Relaxed crystal structures

HfNb2CN2 (P-3m1), relaxed in r2SCAN:
{"group": "P-3m1", "cell": {"a": 3.177, "c": 7.737}, "sites": [["C", "1a", 0, 0, 0], ["Nb", "2d", "1/3", "2/3", 0.1554], ["N", "2d", "1/3", "2/3", 0.6624], ["Hf", "1b", 0, 0, 0.5]]}

Nb4C3N (R-3m), relaxed in r2SCAN:
{"group": "R-3m", "cell": {"a": 3.158, "c": 31.012}, "sites": [["N", "3a", 0, 0, 0], ["Nb", "6c", 0, 0, 0.3774], ["C", "6c", 0, 0, 0.2504], ["Nb", "6c", 0, 0, 0.1234], ["C", "3b", 0, 0, 0.5]]}

Ti3Nb2CN4 (R-3m), relaxed in r2SCAN:
{"group": "R-3m", "cell": {"a": 3.055, "c": 37.553}, "sites": [["C", "3a", 0, 0, 0], ["Nb", "6c", 0, 0, 0.2995], ["N", "6c", 0, 0, 0.404], ["Ti", "6c", 0, 0, 0.1027], ["N", "6c", 0, 0, 0.1989], ["Ti", "3b", 0, 0, 0.5]]}

Ti3Nb2CN4 (C2/m), relaxed in r2SCAN:
{"group": "C2/m", "cell": {"a": 10.147, "b": 3.066, "c": 7.509, "beta": 119.8}, "sites": [["C", "2a", 0, 0, 0], ["Nb", "4i", 0.4019, 0, 0.0948], ["N", "4i", 0.8011, 0, 0.2134], ["Ti", "4i", 0.1965, 0, 0.3022], ["N", "4i", 0.6022, 0, 0.4053], ["Ti", "2c", 0, 0, 0.5]]}

TaNb4C4N (C2/m), relaxed in r2SCAN:
{"group": "C2/m", "cell": {"a": 10.494, "b": 3.158, "c": 7.736, "beta": 119.59}, "sites": [["N", "2a", 0, 0, 0], ["Nb", "4i", 0.3939, 0, 0.1027], ["C", "4i", 0.8013, 0, 0.2025], ["Nb", "4i", 0.2039, 0, 0.3008], ["C", "4i", 0.5993, 0, 0.4], ["Ta", "2c", 0, 0, 0.5]]}

Ta2Nb4C5N (C2/m), relaxed in r2SCAN:
{"group": "C2/m", "cell": {"a": 10.466, "b": 3.162, "c": 8.931, "beta": 115.14}, "sites": [["N", "2a", 0, 0, 0], ["Nb", "4i", 0.6749, 0, 0.0828], ["C", "4i", 0.3334, 0, 0.1685], ["Nb", "4i", -0.0035, 0, 0.2527], ["C", "4i", 0.6679, 0, 0.3345], ["Ta", "4i", 0.3335, 0, 0.4141], ["C", "2c", 0, 0, 0.5]]}

Ta3Nb2C4N (C2/m), relaxed in r2SCAN:
{"group": "C2/m", "cell": {"a": 10.48, "b": 3.155, "c": 7.739, "beta": 119.82}, "sites": [["N", "2a", 0, 0, 0], ["Nb", "4i", 0.3906, 0, 0.1035], ["C", "4i", 0.7988, 0, 0.2051], ["Ta", "4i", 0.2015, 0, 0.2977], ["C", "4i", 0.6018, 0, 0.4002], ["Ta", "2c", 0, 0, 0.5]]}

TaNb3C4 (Pm-3m), relaxed in r2SCAN:
{"group": "Pm-3m", "cell": {"a": 4.477}, "sites": [["Ta", "1a", 0, 0, 0], ["Nb", "3c", 0, 0.5, 0.5], ["C", "1b", 0.5, 0.5, 0.5], ["C", "3d", 0.5, 0, 0]]}

Nb5C4N (C2/m), relaxed in r2SCAN:
{"group": "C2/m", "cell": {"a": 10.502, "b": 3.161, "c": 7.745, "beta": 119.64}, "sites": [["N", "2a", 0, 0, 0], ["Nb", "4i", 0.396, 0, 0.1055], ["C", "4i", 0.7998, 0, 0.1994], ["Nb", "4i", 0.2057, 0, 0.3025], ["C", "4i", 0.601, 0, 0.3987], ["Nb", "2c", 0, 0, 0.5]]}

Nb5C4N (P-3m1), relaxed in r2SCAN:
{"group": "P-3m1", "cell": {"a": 3.115, "c": 13.237}, "sites": [["N", "1a", 0, 0, 0], ["Nb", "2d", "1/3", "2/3", 0.1056], ["C", "2c", 0, 0, 0.2029], ["Nb", "2d", "1/3", "2/3", 0.6979], ["C", "2d", "1/3", "2/3", 0.3998], ["Nb", "1b", 0, 0, 0.5]]}

Nb5C4N (P-6m2), relaxed in r2SCAN:
{"group": "P-6m2", "cell": {"a": 3.099, "c": 13.417}, "sites": [["N", "1a", 0, 0, 0], ["Nb", "2h", "1/3", "2/3", 0.1075], ["C", "2g", 0, 0, 0.2046], ["Nb", "2i", "2/3", "1/3", 0.3019], ["C", "2h", "1/3", "2/3", 0.3981], ["Nb", "1b", 0, 0, 0.5]]}

Nb5C4N (R3m), relaxed in r2SCAN:
{"group": "R3m", "cell": {"a": 3.122, "c": 39.562}, "sites": [["N", "3a", 0, 0, 0], ["Nb", "3a", 0, 0, 0.3686], ["C", "3a", 0, 0, 0.0682], ["Nb", "3a", 0, 0, 0.7685], ["C", "3a", 0, 0, 0.467], ["Nb", "3a", 0, 0, 0.1679], ["C", "3a", 0, 0, 0.5356], ["Nb", "3a", 0, 0, 0.9019], ["C", "3a", 0, 0, 0.268], ["Nb", "3a", 0, 0, 0.6328]]}

Nb5C4N (P3m1), relaxed in r2SCAN:
{"group": "P3m1", "cell": {"a": 3.134, "c": 13.103}, "sites": [["C", "1a", 0, 0, 0], ["Nb", "1b", "1/3", "2/3", 0.1023], ["C", "1a", 0, 0, 0.2051], ["Nb", "1c", "2/3", "1/3", 0.2969], ["N", "1b", "1/3", "2/3", 0.3969], ["Nb", "1a", 0, 0, 0.5019], ["C", "1c", "2/3", "1/3", 0.5972], ["Nb", "1b", "1/3", "2/3", 0.6955], ["C", "1a", 0, 0, 0.7945], ["Nb", "1c", "2/3", "1/3", 0.8979]]}
